Relaxed crystal structures

GaTeI (P3m1), relaxed in r2SCAN+rVV10:
{"group": "P3m1", "cell": {"a": 4.135, "c": 7.041}, "sites": [["Ga", "1a", 0, 0, 0.168], ["Te", "1b", "1/3", "2/3", 0.9974], ["I", "1a", 0, 0, 0.5211]]}
